Relaxed surfaces of Rb2CdCl4 (I4/mmm)

Miller indices refer to the conventional cell with roughly a = 5.2 Å, c = 16.1 Å. A slab's termination, or an adsorbate's site, needn't be the most stable one. Unless it was free, the lattice is the bulk crystal's, which may come from another functional.

A (001) slab (2 Cd, 8 Cl and 4 Rb atoms), relaxed in r2SCAN+rVV10:
14
Lattice="5.1678 0 0 0 5.1678 0 0 0 29.1747" pbc="T T F"
Cl 0 0 7.949
Rb 2.584 2.584 8.345
Cd 0 0 10.525
Cl 2.584 0 10.559
Cl 0 2.584 10.559
Rb 2.584 2.584 12.825
Cl 0 0 13.138
Cl 2.584 2.584 16.037
Rb 0 0 16.35
Cl 2.584 0 18.616
Cl 0 2.584 18.616
Cd 2.584 2.584 18.65
Rb 0 0 20.829
Cl 2.584 2.584 21.226

A (110) slab (4 Cd, 16 Cl and 8 Rb atoms), relaxed in r2SCAN+rVV10 with the first 12 atoms held:
28
Lattice="7.3083 0 0 -3.6542 8.0719 0 0 0 30.5167" pbc="T T F"
Cd 3.654 0 13.431
Rb 0 2.258 13.431
Cl 3.654 2.601 13.431
Cl 0 5.47 13.431
Rb 3.654 5.814 13.431
Cl 1.827 0 15.258
Cl 5.481 0 15.258
Cd 0 0 17.085
Rb 3.654 2.258 17.085
Cl 0 2.601 17.085
Cl 3.654 5.47 17.085
Rb 0 5.814 17.085
Cl 2.136 0 8.131
Cd 0.177 0 9.662
Cl -0.263 2.496 9.77
Cl 3.391 5.576 9.77
Rb 3.527 2.323 9.966
Rb -0.127 5.749 9.966
Cl 5.378 0 11.477
Cl 1.7 0 11.755
Cl 5.354 0 18.762
Cl 1.724 0 19.04
Rb -0.127 2.323 20.551
Rb 3.527 5.749 20.551
Cl 3.391 2.496 20.746
Cl -0.263 5.576 20.746
Cd 3.831 0 20.855
Cl 5.79 0 22.386

A (100) slab (4 Cd, 16 Cl and 8 Rb atoms), relaxed in r2SCAN+rVV10:
28
Lattice="5.1678 0 0 0 16.1437 0 0 0 23.6517" pbc="T T F"
Cl 2.584 8.072 7.668
Cl 2.584 0 7.847
Cd 0 0 8.18
Cl 0 2.529 8.238
Rb 0 5.719 8.235
Rb 0 10.425 8.235
Cl 0 13.615 8.238
Cd 2.584 8.072 10.235
Cl 2.584 5.444 10.364
Cl 2.584 10.7 10.364
Rb 2.584 2.198 10.492
Cl 0 8.072 10.493
Rb 2.584 13.946 10.492
Cl 0 0 10.783
Cl 2.584 8.072 12.868
Cl 2.584 0 13.159
Rb 0 5.874 13.16
Rb 0 10.27 13.16
Cl 0 2.628 13.287
Cl 0 13.516 13.287
Cd 0 0 13.416
Rb 2.584 2.353 15.417
Cl 2.584 5.543 15.414
Cl 2.584 10.601 15.414
Rb 2.584 13.791 15.417
Cd 2.584 8.072 15.471
Cl 0 8.072 15.805
Cl 0 0 15.984

A (112) slab (4 Cd, 16 Cl and 8 Rb atoms), relaxed in r2SCAN+rVV10:
28
Lattice="7.3083 0 0 0 8.8605 0 0 0 29.2158" pbc="T T F"
Cl 4.822 0.977 8.185
Cl 0.403 7.209 8.197
Rb 3.636 6.87 8.821
Cd 6.926 0.327 9.366
Cl 0.224 2.367 10.648
Rb 3.621 1.966 10.962
Cl 5.593 8.036 11.319
Cl 1.843 8.136 11.279
Cl 3.654 4.99 11.847
Rb 0.105 5.314 12.042
Cd 3.637 7.384 12.917
Rb 0.053 0.494 13.849
Cl 3.736 0.865 14.121
Cl 1.849 6.619 14.647
Cl 5.503 6.581 14.568
Cl 0.082 3.475 15.095
Rb 3.707 3.845 15.367
Cd 7.291 5.815 16.298
Rb 3.759 7.886 17.174
Cl 0 8.21 17.369
Cl 5.497 5.064 17.937
Cl 1.939 5.164 17.896
Rb 7.275 2.373 18.254
Cl 3.879 1.972 18.567
Cd 3.272 4.012 19.85
Rb 7.29 6.33 20.395
Cl 1.168 3.362 21.031
Cl 4.057 5.991 21.018

A (211) slab (10 Cd, 40 Cl and 20 Rb atoms), relaxed in r2SCAN+rVV10 with the first 24 atoms held:
70
Lattice="11.4856 0 0 4.7905 16.4075 0 0 0 27.3389" pbc="T T F"
Cl 6.479 3.339 11.75
Cl 14.617 11.543 11.75
Rb 8.737 1.099 12.206
Rb 5.389 9.303 12.206
Cl 2.906 3.627 12.526
Cl 11.045 11.831 12.526
Rb 8.562 6.156 12.845
Rb 5.214 14.359 12.845
Cl 10.82 3.916 13.301
Cl 7.472 12.119 13.301
Cd 1.163 2.102 13.669
Cl 5.232 6.204 13.669
Cd 9.301 10.306 13.669
Cl 13.37 14.408 13.669
Cl 2.991 0.288 14.038
Cl 11.129 8.492 14.038
Rb 1.901 6.252 14.493
Rb 10.039 14.456 14.493
Cl 10.904 0.577 14.813
Cl 7.557 8.78 14.813
Rb 5.074 3.105 15.133
Rb 13.212 11.308 15.133
Cl 7.332 0.865 15.589
Cl 3.985 9.069 15.589
Cl 1.718 1.382 7.887
Cl 9.655 6.7 8.433
Cl 6.811 10.359 8.42
Rb 7.347 4.09 8.631
Rb 4.015 12.273 8.702
Cl 4.121 4.059 9.046
Cd 8.015 8.361 9.034
Cd 11.482 0.148 9.101
Cl 9.727 2.074 9.059
Cl 12.154 12.106 9.092
Cl 6.299 14.428 9.523
Rb 12.358 4.027 9.783
Cl 14.366 15.024 10.002
Rb 8.913 12.597 10.126
Cl 6.397 6.822 10.234
Rb 3.83 1.047 10.518
Rb 12.207 9.342 10.863
Cl 2.737 6.965 11.22
Cd 12.712 13.42 11.231
Cl 10.802 15.17 11.223
Cd 4.602 5.163 11.267
Cl 8.918 9.239 11.263
Cl 0.622 0.969 11.462
Cl 9.841 11.439 15.877
Cl 1.545 3.168 16.076
Cl 7.726 5.443 16.119
Cd 5.862 7.245 16.071
Cl 4.452 13.645 16.115
Cd 14.027 15.395 16.108
Rb 9.741 3.066 16.476
Rb 6.634 11.361 16.82
Cl 4.066 5.586 17.105
Rb 6.341 16.218 17.213
Cl 12.373 13.791 17.337
Rb 9.591 8.381 17.556
Cl 8.955 14.388 17.815
Cl 9.795 0.302 18.247
Cd 10.467 12.26 18.238
Cd 2.448 4.047 18.305
Cl 6.343 8.349 18.293
Cl 12.222 10.334 18.28
Rb 6.448 0.135 18.636
Rb 3.116 8.318 18.708
Cl 3.652 2.049 18.919
Cl 12.294 5.707 18.906
Cl 8.745 11.025 19.452
